Relaxed point defects in TiGe2 (Fddd)

Each is one defect in a periodic cell, named by the atoms that it adds and removes. Nearby atoms may have rearranged, and its site needn't be the most stable one. Unless it was free, the lattice is the bulk crystal's, which may come from another functional.

Ga in place of one Ti atom (GaGe32Ti15), relaxed in r2SCAN:
48
Lattice="-5.0315 8.6179 0 -5.0315 -8.6179 0 5.0315 0 8.7548" pbc="T T T"
Ga -4.403 -7.541 1.094
Ge -4.403 -4.579 1.094
Ti -6.918 -3.232 1.092
Ti -1.887 -3.232 1.096
Ge -4.403 -1.801 1.094
Ge -6.847 -0.425 1.12
Ge -1.958 -0.425 1.069
Ti -4.403 1.077 1.094
Ge -6.847 2.579 1.069
Ge -1.958 2.579 1.12
Ge -4.403 3.956 1.094
Ge -4.403 6.734 1.094
Ge -3.143 -6.794 3.324
Ge -3.139 -3.95 3.288
Ge -5.658 -2.524 3.289
Ge -0.634 -2.513 3.288
Ti -3.124 -1.07 3.273
Ge -0.631 0.33 3.324
Ge -5.664 0.384 3.285
Ge -3.141 1.77 3.285
Ti -5.681 3.224 3.273
Ti -0.632 3.243 3.295
Ge -3.147 4.678 3.289
Ti -3.141 7.529 3.295
Ti -1.887 -7.561 5.472
Ge -1.887 -4.697 5.472
Ti -4.396 -3.232 5.472
Ti 0.622 -3.232 5.472
Ge -1.887 -1.766 5.472
Ge -4.403 -0.36 5.454
Ge 0.629 -0.36 5.49
Ti -1.887 1.097 5.472
Ge -4.402 2.515 5.454
Ge 0.629 2.515 5.49
Ge -1.887 3.931 5.472
Ge -1.887 6.842 5.472
Ge -0.631 -6.794 7.619
Ge -3.143 0.33 7.619
Ti -3.141 3.243 7.648
Ti -0.632 7.529 7.648
Ge -0.634 -3.95 7.656
Ge -3.139 -2.513 7.656
Ge 1.884 -2.524 7.655
Ti -0.65 -1.07 7.67
Ge 1.891 0.384 7.659
Ge -0.633 1.77 7.659
Ti 1.908 3.224 7.67
Ge -0.626 4.678 7.655

Ga in place of one Ge atom (GaGe31Ti16), relaxed in r2SCAN:
48
Lattice="-5.0315 8.6179 0 -5.0315 -8.6179 0 5.0315 0 8.7548" pbc="T T T"
Ti -4.403 -7.581 1.094
Ga -4.403 -4.683 1.094
Ti -6.939 -3.219 1.092
Ti -1.866 -3.219 1.097
Ge -4.403 -1.792 1.094
Ge -6.915 -0.369 1.095
Ge -1.89 -0.369 1.094
Ti -4.403 1.076 1.094
Ge -6.974 2.563 1.093
Ge -1.831 2.563 1.096
Ge -4.403 3.922 1.094
Ge -4.403 6.821 1.094
Ge -3.159 -6.827 3.28
Ge -3.168 -3.946 3.267
Ge -5.655 -2.549 3.273
Ge -0.636 -2.533 3.288
Ti -3.147 -1.073 3.282
Ge -5.664 0.379 3.279
Ge -0.632 0.366 3.287
Ge -3.133 1.788 3.27
Ti -5.665 3.228 3.277
Ti -0.638 3.222 3.322
Ge -3.15 4.679 3.282
Ti -3.144 7.541 3.279
Ti -1.887 -7.538 5.472
Ge -1.887 -4.667 5.472
Ti -4.402 -3.232 5.473
Ti 0.629 -3.232 5.47
Ge -1.887 -1.778 5.472
Ge -4.408 -0.372 5.468
Ge 0.635 -0.372 5.475
Ti -1.887 1.089 5.472
Ge -4.404 2.528 5.457
Ge 0.631 2.528 5.487
Ge -1.887 3.943 5.472
Ge -1.887 6.837 5.472
Ti -3.135 3.222 7.621
Ge -0.615 -6.827 7.664
Ge -0.606 -3.946 7.677
Ge -3.138 -2.533 7.656
Ge 1.882 -2.549 7.671
Ti -0.627 -1.073 7.661
Ge -3.141 0.366 7.657
Ge 1.89 0.379 7.665
Ge -0.641 1.788 7.674
Ti 1.891 3.228 7.666
Ge -0.624 4.679 7.661
Ti -0.63 7.541 7.664
